Relaxed crystal structures

BaSrMgSb2 (Cmc21), relaxed in r2SCAN+rVV10:
{"group": "Cmc2_1", "cell": {"a": 4.859, "b": 18.627, "c": 7.824}, "sites": [["Ba", "4a", 0, 0.2013, 0], ["Sr", "4a", 0, 0.0248, 0.3027], ["Mg", "4a", 0, 0.4072, 0.1441], ["Sb", "4a", 0, 0.1651, 0.5546], ["Sb", "4a", 0, 0.4401, 0.5156]]}

RaCaMgAs2 (Cmc21), relaxed in r2SCAN+rVV10:
{"group": "Cmc2_1", "cell": {"a": 4.485, "b": 18.111, "c": 7.118}, "sites": [["Ra", "4a", 0, 0.1978, 0], ["Ca", "4a", 0, 0.0239, 0.2862], ["Mg", "4a", 0, 0.4092, 0.1177], ["As", "4a", 0, 0.1588, 0.5236], ["As", "4a", 0, 0.4475, 0.4948]]}

BaCaMgSb2 (Cmc21), relaxed in r2SCAN+rVV10:
{"group": "Cmc2_1", "cell": {"a": 4.768, "b": 18.718, "c": 7.408}, "sites": [["Ba", "4a", 0, 0.1979, 0], ["Ca", "4a", 0, 0.0208, 0.288], ["Mg", "4a", 0, 0.4069, 0.1178], ["Sb", "4a", 0, 0.1641, 0.5171], ["Sb", "4a", 0, 0.4426, 0.5041]]}
